Relaxed crystal structures

Ca2HgZnS4 (I-4), relaxed in r2SCAN:
{"group": "I-4", "cell": {"a": 6.065, "c": 11.494}, "sites": [["Ca", "2a", 0, 0, 0], ["Hg", "2b", 0, 0, 0.5], ["Ca", "2c", 0, 0.5, 0.25], ["Zn", "2d", 0, 0.5, 0.75], ["S", "8g", 0.2841, 0.2339, 0.1329]]}
